Relaxed structures from a DFT study of InCl3 adsorbed on bare Ir(111)

They can include metastable forms and reference structures, such as a clean host or a free molecule. Learned potentials proposed many of the starting structures, and made any amorphous part.

A slab (Cl3InIr64), relaxed in r2SCAN+rVV10 with the first 32 atoms held:
68
Lattice="10.8437 0 0 -5.4218 9.3909 0 0 0 28" pbc="T T F"
Ir 0 1.565 5
Ir 2.711 1.565 5
Ir 5.422 1.565 5
Ir 8.133 1.565 5
Ir -1.355 3.913 5
Ir 1.355 3.913 5
Ir 4.066 3.913 5
Ir 6.777 3.913 5
Ir -2.711 6.261 5
Ir 0 6.261 5
Ir 2.711 6.261 5
Ir 5.422 6.261 5
Ir -4.066 8.608 5
Ir -1.355 8.608 5
Ir 1.355 8.608 5
Ir 4.066 8.608 5
Ir 1.355 0.783 7.213
Ir 4.066 0.783 7.213
Ir 6.777 0.783 7.213
Ir 9.488 0.783 7.213
Ir 0 3.13 7.213
Ir 2.711 3.13 7.213
Ir 5.422 3.13 7.213
Ir 8.133 3.13 7.213
Ir -1.355 5.478 7.213
Ir 1.355 5.478 7.213
Ir 4.066 5.478 7.213
Ir 6.777 5.478 7.213
Ir -2.711 7.826 7.213
Ir 0 7.826 7.213
Ir 2.711 7.826 7.213
Ir 5.422 7.826 7.213
Ir -1.351 2.346 9.389
Ir 1.36 2.345 9.386
Ir 4.075 2.353 9.389
Ir 6.787 2.352 9.39
Ir -2.708 4.713 9.417
Ir 0.001 4.696 9.39
Ir 2.72 4.696 9.385
Ir 5.431 4.692 9.383
Ir -1.363 7.036 9.412
Ir 1.368 7.04 9.394
Ir 4.071 7.05 9.412
Ir 6.777 7.037 9.415
Ir -2.712 9.381 9.387
Ir 0.008 9.386 9.387
Ir 2.73 9.381 9.414
Ir 5.419 9.38 9.41
Ir 0.011 1.586 11.554
Ir 2.718 1.567 11.559
Ir 5.425 1.562 11.563
Ir 8.128 1.583 11.559
Ir -1.338 3.899 11.559
Ir 1.36 3.909 11.563
Ir 4.063 3.898 11.562
Ir 6.776 3.886 11.557
Ir 2.687 6.25 11.559
Ir 5.411 6.229 11.563
Ir -2.697 6.261 11.648
Ir 0.022 6.255 11.559
Ir -4.038 8.64 11.551
Ir -1.342 8.628 11.554
Ir 1.339 8.607 11.561
Ir 4.074 8.619 11.643
In 5.436 6.311 14.121
Cl -2.753 6.426 14.056
Cl 4.206 8.659 14.057
Cl 5.014 5.582 16.267

A slab (Cl3InIr64), relaxed in r2SCAN+rVV10 with the first 32 atoms held:
68
Lattice="10.8437 0 0 -5.4218 9.3909 0 0 0 28" pbc="T T F"
Ir 0 1.565 5
Ir 2.711 1.565 5
Ir 5.422 1.565 5
Ir 8.133 1.565 5
Ir -1.355 3.913 5
Ir 1.355 3.913 5
Ir 4.066 3.913 5
Ir 6.777 3.913 5
Ir -2.711 6.261 5
Ir 0 6.261 5
Ir 2.711 6.261 5
Ir 5.422 6.261 5
Ir -4.066 8.608 5
Ir -1.355 8.608 5
Ir 1.355 8.608 5
Ir 4.066 8.608 5
Ir 1.355 0.783 7.213
Ir 4.066 0.783 7.213
Ir 6.777 0.783 7.213
Ir 9.488 0.783 7.213
Ir 0 3.13 7.213
Ir 2.711 3.13 7.213
Ir 5.422 3.13 7.213
Ir 8.133 3.13 7.213
Ir -1.355 5.478 7.213
Ir 1.355 5.478 7.213
Ir 4.066 5.478 7.213
Ir 6.777 5.478 7.213
Ir -2.711 7.826 7.213
Ir 0 7.826 7.213
Ir 2.711 7.826 7.213
Ir 5.422 7.826 7.213
Ir 0.008 0.005 9.389
Ir 8.139 0.005 9.387
Ir -1.348 2.347 9.384
Ir 4.072 2.344 9.385
Ir 1.358 2.35 9.384
Ir 6.787 2.35 9.384
Ir -2.699 4.701 9.423
Ir -0.003 4.699 9.423
Ir 2.706 4.691 9.39
Ir 5.435 4.69 9.39
Ir -4.051 7.035 9.406
Ir 1.35 7.034 9.403
Ir 4.071 7.04 9.387
Ir -2.702 9.381 9.387
Ir 0.002 9.382 9.384
Ir -1.351 7.021 9.455
Ir 1.367 8.633 11.55
Ir 0.006 1.554 11.562
Ir 2.719 1.565 11.559
Ir 5.423 1.564 11.56
Ir 8.133 1.555 11.561
Ir -1.352 3.881 11.593
Ir 1.386 3.886 11.559
Ir 4.07 3.908 11.558
Ir 6.754 3.889 11.557
Ir -2.744 6.276 11.633
Ir 0.041 6.274 11.631
Ir 2.74 6.261 11.551
Ir 5.396 6.261 11.551
Ir -4.073 8.636 11.553
Ir -1.351 8.645 11.558
Ir 4.067 8.61 11.559
Cl -3.086 6.28 14.022
Cl 0.363 6.28 14.026
In -1.359 4.318 14.128
Cl -1.361 3.561 16.311

A slab (Cl3InIr64), relaxed in r2SCAN+rVV10 with the first 32 atoms held:
68
Lattice="10.8437 0 0 -5.4218 9.3909 0 0 0 28" pbc="T T F"
Ir 0 1.565 5
Ir 2.711 1.565 5
Ir 5.422 1.565 5
Ir 8.133 1.565 5
Ir -1.355 3.913 5
Ir 1.355 3.913 5
Ir 4.066 3.913 5
Ir 6.777 3.913 5
Ir -2.711 6.261 5
Ir 0 6.261 5
Ir 2.711 6.261 5
Ir 5.422 6.261 5
Ir -4.066 8.608 5
Ir -1.355 8.608 5
Ir 1.355 8.608 5
Ir 4.066 8.608 5
Ir 1.355 0.783 7.213
Ir 4.066 0.783 7.213
Ir 6.777 0.783 7.213
Ir 9.488 0.783 7.213
Ir 0 3.13 7.213
Ir 2.711 3.13 7.213
Ir 5.422 3.13 7.213
Ir 8.133 3.13 7.213
Ir -1.355 5.478 7.213
Ir 1.355 5.478 7.213
Ir 4.066 5.478 7.213
Ir 6.777 5.478 7.213
Ir -2.711 7.826 7.213
Ir 0 7.826 7.213
Ir 2.711 7.826 7.213
Ir 5.422 7.826 7.213
Ir 1.358 2.344 9.394
Ir 4.069 2.341 9.386
Ir 6.786 2.347 9.389
Ir -1.348 2.359 9.417
Ir -2.697 4.689 9.4
Ir -0.006 4.693 9.416
Ir 2.712 4.691 9.389
Ir 5.429 4.694 9.387
Ir -4.061 7.05 9.403
Ir -1.352 7.039 9.395
Ir 1.358 7.039 9.381
Ir 4.076 7.041 9.388
Ir -5.406 9.384 9.418
Ir -2.713 9.378 9.416
Ir 0.003 9.384 9.382
Ir 2.718 9.387 9.391
Ir -2.731 6.246 11.538
Ir 0.009 1.568 11.562
Ir 2.722 1.582 11.561
Ir 5.425 1.563 11.561
Ir 8.124 1.554 11.557
Ir -1.353 3.903 11.645
Ir 1.383 3.91 11.561
Ir 4.071 3.909 11.561
Ir 6.753 3.902 11.557
Ir 5.402 6.243 11.554
Ir 0.038 6.273 11.574
Ir 2.713 6.261 11.561
Ir -4.07 8.608 11.644
Ir -1.319 8.629 11.575
Ir 1.375 8.616 11.562
Ir 4.049 8.604 11.56
In -1.609 6.899 13.863
Cl -1.442 4.1 14.023
Cl -3.95 8.448 14.022
Cl -0.827 7.35 15.983

A slab (Cl3InIr64), relaxed in r2SCAN+rVV10 with the first 32 atoms held:
68
Lattice="10.8437 0 0 -5.4218 9.3909 0 0 0 28" pbc="T T F"
Ir 0 1.565 5
Ir 2.711 1.565 5
Ir 5.422 1.565 5
Ir 8.133 1.565 5
Ir -1.355 3.913 5
Ir 1.355 3.913 5
Ir 4.066 3.913 5
Ir 6.777 3.913 5
Ir -2.711 6.261 5
Ir 0 6.261 5
Ir 2.711 6.261 5
Ir 5.422 6.261 5
Ir -4.066 8.608 5
Ir -1.355 8.608 5
Ir 1.355 8.608 5
Ir 4.066 8.608 5
Ir 1.355 0.783 7.213
Ir 4.066 0.783 7.213
Ir 6.777 0.783 7.213
Ir 9.488 0.783 7.213
Ir 0 3.13 7.213
Ir 2.711 3.13 7.213
Ir 5.422 3.13 7.213
Ir 8.133 3.13 7.213
Ir -1.355 5.478 7.213
Ir 1.355 5.478 7.213
Ir 4.066 5.478 7.213
Ir 6.777 5.478 7.213
Ir -2.711 7.826 7.213
Ir 0 7.826 7.213
Ir 2.711 7.826 7.213
Ir 5.422 7.826 7.213
Ir -1.35 2.343 9.386
Ir 1.386 2.335 9.42
Ir 4.073 2.345 9.394
Ir 6.764 2.329 9.419
Ir -2.701 4.695 9.38
Ir 0.009 4.708 9.412
Ir 2.712 4.703 9.383
Ir 5.426 4.692 9.385
Ir -4.059 7.04 9.39
Ir 1.365 7.041 9.421
Ir 4.072 7.043 9.384
Ir -1.333 7.056 9.444
Ir -2.701 9.386 9.392
Ir 0.012 9.379 9.396
Ir 2.721 9.382 9.385
Ir 5.416 9.379 9.388
Ir -0.01 1.567 11.561
Ir 2.665 1.589 11.591
Ir 5.464 1.593 11.586
Ir 8.155 1.579 11.566
Ir -1.367 3.901 11.553
Ir 1.362 3.902 11.557
Ir 4.076 3.941 11.557
Ir 6.787 3.919 11.558
Ir -2.73 6.246 11.559
Ir -0.008 6.236 11.645
Ir 2.754 6.222 11.582
Ir 5.44 6.251 11.564
Ir -4.095 8.59 11.558
Ir -1.366 8.584 11.578
Ir 1.373 8.64 11.566
Ir 4.09 8.619 11.586
Cl 4.05 0.783 13.48
In 2.318 7.597 13.842
Cl 0.026 6.278 14.062
Cl 2.956 7.972 16.027

A slab (Cl3InIr64), relaxed in rev-vdW-DF2 with the first 32 atoms held:
68
Lattice="10.9141 0 0 -5.4571 9.4519 0 0 0 28.182" pbc="T T F"
Ir 0 1.575 5.033
Ir 2.729 1.575 5.033
Ir 5.457 1.575 5.033
Ir 8.186 1.575 5.033
Ir -1.364 3.938 5.033
Ir 1.364 3.938 5.033
Ir 4.092 3.938 5.033
Ir 6.821 3.938 5.033
Ir -2.729 6.302 5.033
Ir 0 6.302 5.033
Ir 2.729 6.302 5.033
Ir 5.457 6.302 5.033
Ir -4.092 8.664 5.033
Ir -1.364 8.664 5.033
Ir 1.364 8.664 5.033
Ir 4.092 8.664 5.033
Ir 1.364 0.788 7.26
Ir 4.092 0.788 7.26
Ir 6.821 0.788 7.26
Ir 9.55 0.788 7.26
Ir 0 3.15 7.26
Ir 2.729 3.15 7.26
Ir 5.457 3.15 7.26
Ir 8.186 3.15 7.26
Ir -1.364 5.514 7.26
Ir 1.364 5.514 7.26
Ir 4.092 5.514 7.26
Ir 6.821 5.514 7.26
Ir -2.729 7.877 7.26
Ir 0 7.877 7.26
Ir 2.729 7.877 7.26
Ir 5.457 7.877 7.26
Ir 0.006 0.005 9.449
Ir 8.191 0.005 9.447
Ir -1.358 2.364 9.447
Ir 1.365 2.366 9.445
Ir 4.097 2.361 9.446
Ir 6.829 2.366 9.445
Ir 2.723 4.723 9.45
Ir 5.468 4.722 9.45
Ir 4.096 7.087 9.447
Ir -2.721 9.444 9.447
Ir 0.001 9.444 9.444
Ir -2.718 4.733 9.484
Ir -0.004 4.731 9.484
Ir -4.078 7.081 9.466
Ir -1.361 7.067 9.516
Ir 1.357 7.081 9.465
Ir 0.004 1.565 11.637
Ir 2.734 1.577 11.634
Ir 5.457 1.575 11.636
Ir 8.184 1.567 11.636
Ir 1.395 3.912 11.634
Ir 4.095 3.935 11.633
Ir 6.795 3.915 11.632
Ir 2.757 6.303 11.627
Ir 5.43 6.303 11.626
Ir -4.102 8.694 11.628
Ir -1.362 8.704 11.633
Ir 1.375 8.691 11.625
Ir 4.092 8.667 11.635
Ir -1.362 3.91 11.668
Ir -2.763 6.319 11.706
Ir 0.039 6.317 11.704
Cl -3.111 6.326 14.094
Cl 0.363 6.326 14.098
In -1.371 4.307 14.231
Cl -1.377 3.595 16.45

A slab (Cl3InIr64), relaxed in vdW-DF2 with the first 32 atoms held:
68
Lattice="11.2731 0 0 -5.6365 9.7628 0 0 0 29.1088" pbc="T T F"
Ir 0 1.627 5.198
Ir 2.818 1.627 5.198
Ir 5.637 1.627 5.198
Ir 8.455 1.627 5.198
Ir -1.409 4.068 5.198
Ir 1.409 4.068 5.198
Ir 4.227 4.068 5.198
Ir 7.045 4.068 5.198
Ir -2.818 6.509 5.198
Ir 0 6.509 5.198
Ir 2.818 6.509 5.198
Ir 5.637 6.509 5.198
Ir -4.227 8.949 5.198
Ir -1.409 8.949 5.198
Ir 1.409 8.949 5.198
Ir 4.227 8.949 5.198
Ir 1.409 0.814 7.499
Ir 4.227 0.814 7.499
Ir 7.045 0.814 7.499
Ir 9.864 0.814 7.499
Ir 0 3.254 7.499
Ir 2.818 3.254 7.499
Ir 5.637 3.254 7.499
Ir 8.455 3.254 7.499
Ir -1.409 5.695 7.499
Ir 1.409 5.695 7.499
Ir 4.227 5.695 7.499
Ir 7.045 5.695 7.499
Ir -2.818 8.136 7.499
Ir 0 8.136 7.499
Ir 2.818 8.136 7.499
Ir 5.637 8.136 7.499
Ir 1.406 2.448 9.748
Ir 4.229 2.439 9.749
Ir 7.052 2.448 9.748
Ir 4.227 7.322 9.749
Ir -0.003 9.754 9.748
Ir 0.003 0.009 9.753
Ir 8.455 0.009 9.75
Ir -1.406 2.45 9.755
Ir -2.807 4.89 9.799
Ir -0.013 4.888 9.802
Ir 2.807 4.879 9.753
Ir 5.647 4.879 9.752
Ir -4.212 7.315 9.775
Ir -1.411 7.293 9.84
Ir 1.393 7.313 9.774
Ir -2.813 9.754 9.751
Ir 0.002 1.616 12.016
Ir 2.823 1.629 12.015
Ir 5.633 1.627 12.016
Ir 8.449 1.617 12.015
Ir 1.446 4.035 12.009
Ir 7.008 4.037 12.006
Ir 4.227 4.065 12.012
Ir 2.852 6.513 12.002
Ir 5.598 6.512 12.001
Ir -4.244 8.988 12.005
Ir -1.409 8.998 12.013
Ir 1.421 8.983 12.002
Ir 4.223 8.954 12.012
Ir -1.409 4.03 12.084
Ir -2.866 6.534 12.101
Ir 0.048 6.53 12.098
Cl -3.215 6.509 14.572
Cl 0.357 6.505 14.576
In -1.429 4.4 14.733
Cl -1.449 3.737 17.024

A slab (Cl3InIr64), relaxed in rev-vdW-DF2 with the first 32 atoms held:
68
Lattice="10.9141 0 0 -5.4571 9.4519 0 0 0 28.182" pbc="T T F"
Ir 0 1.575 5.033
Ir 2.729 1.575 5.033
Ir 5.457 1.575 5.033
Ir 8.186 1.575 5.033
Ir -1.364 3.938 5.033
Ir 1.364 3.938 5.033
Ir 4.092 3.938 5.033
Ir 6.821 3.938 5.033
Ir -2.729 6.302 5.033
Ir 0 6.302 5.033
Ir 2.729 6.302 5.033
Ir 5.457 6.302 5.033
Ir -4.092 8.664 5.033
Ir -1.364 8.664 5.033
Ir 1.364 8.664 5.033
Ir 4.092 8.664 5.033
Ir 1.364 0.788 7.26
Ir 4.092 0.788 7.26
Ir 6.821 0.788 7.26
Ir 9.55 0.788 7.26
Ir 0 3.15 7.26
Ir 2.729 3.15 7.26
Ir 5.457 3.15 7.26
Ir 8.186 3.15 7.26
Ir -1.364 5.514 7.26
Ir 1.364 5.514 7.26
Ir 4.092 5.514 7.26
Ir 6.821 5.514 7.26
Ir -2.729 7.877 7.26
Ir 0 7.877 7.26
Ir 2.729 7.877 7.26
Ir 5.457 7.877 7.26
Ir -1.359 2.36 9.446
Ir -2.72 4.726 9.441
Ir 2.729 4.735 9.446
Ir 5.46 4.723 9.446
Ir -4.087 7.086 9.45
Ir 4.098 7.089 9.447
Ir 2.738 9.444 9.447
Ir 5.451 9.442 9.449
Ir 6.808 2.346 9.478
Ir 1.392 2.35 9.478
Ir 4.099 2.36 9.455
Ir 0.007 4.74 9.472
Ir -1.344 7.102 9.502
Ir 1.372 7.087 9.481
Ir -2.719 9.447 9.453
Ir 0.01 9.441 9.459
Ir -0.012 1.578 11.636
Ir 8.207 1.591 11.642
Ir -1.377 3.926 11.629
Ir 1.369 3.928 11.632
Ir 6.831 3.946 11.633
Ir 4.101 3.966 11.632
Ir -2.75 6.287 11.634
Ir 5.474 6.292 11.639
Ir -4.122 8.647 11.633
Ir 1.379 8.695 11.64
Ir 2.68 1.6 11.663
Ir 5.499 1.606 11.659
Ir -0.009 6.276 11.717
Ir 2.768 6.263 11.656
Ir -1.377 8.638 11.652
Ir 4.116 8.677 11.661
Cl 4.077 0.787 13.564
In 2.373 7.671 13.939
Cl 0.03 6.325 14.136
Cl 2.988 8.037 16.153

A slab (Cl3InIr64), relaxed in vdW-DF2 with the first 32 atoms held:
68
Lattice="11.2731 0 0 -5.6365 9.7628 0 0 0 29.1088" pbc="T T F"
Ir 0 1.627 5.198
Ir 2.818 1.627 5.198
Ir 5.637 1.627 5.198
Ir 8.455 1.627 5.198
Ir -1.409 4.068 5.198
Ir 1.409 4.068 5.198
Ir 4.227 4.068 5.198
Ir 7.045 4.068 5.198
Ir -2.818 6.509 5.198
Ir 0 6.509 5.198
Ir 2.818 6.509 5.198
Ir 5.637 6.509 5.198
Ir -4.227 8.949 5.198
Ir -1.409 8.949 5.198
Ir 1.409 8.949 5.198
Ir 4.227 8.949 5.198
Ir 1.409 0.814 7.499
Ir 4.227 0.814 7.499
Ir 7.045 0.814 7.499
Ir 9.864 0.814 7.499
Ir 0 3.254 7.499
Ir 2.818 3.254 7.499
Ir 5.637 3.254 7.499
Ir 8.455 3.254 7.499
Ir -1.409 5.695 7.499
Ir 1.409 5.695 7.499
Ir 4.227 5.695 7.499
Ir 7.045 5.695 7.499
Ir -2.818 8.136 7.499
Ir 0 8.136 7.499
Ir 2.818 8.136 7.499
Ir 5.637 8.136 7.499
Ir -1.406 2.44 9.746
Ir -2.811 4.884 9.741
Ir 5.636 4.88 9.748
Ir 1.443 2.428 9.791
Ir 4.231 2.439 9.762
Ir 7.022 2.42 9.789
Ir 0.006 4.903 9.781
Ir 2.816 4.9 9.755
Ir -4.224 7.321 9.752
Ir -1.387 7.345 9.822
Ir 1.415 7.321 9.797
Ir 4.227 7.323 9.752
Ir 0.015 9.748 9.772
Ir -2.808 9.759 9.759
Ir 2.824 9.753 9.75
Ir 5.625 9.752 9.752
Ir -0.018 1.632 12.015
Ir 8.48 1.644 12.02
Ir 2.752 1.661 12.042
Ir 5.693 1.669 12.038
Ir -1.429 4.05 12.002
Ir 1.413 4.058 12.01
Ir 4.237 4.101 12.011
Ir 7.054 4.079 12.013
Ir -2.854 6.495 12.011
Ir 5.653 6.499 12.018
Ir -4.266 8.929 12.009
Ir -1.431 8.916 12.031
Ir 1.43 8.989 12.034
Ir 4.257 8.97 12.037
Ir -0.026 6.47 12.11
Ir 2.865 6.467 12.054
Cl 4.194 0.798 14.066
In 2.37 7.89 14.418
Cl -0.022 6.504 14.619
Cl 3.049 8.248 16.677
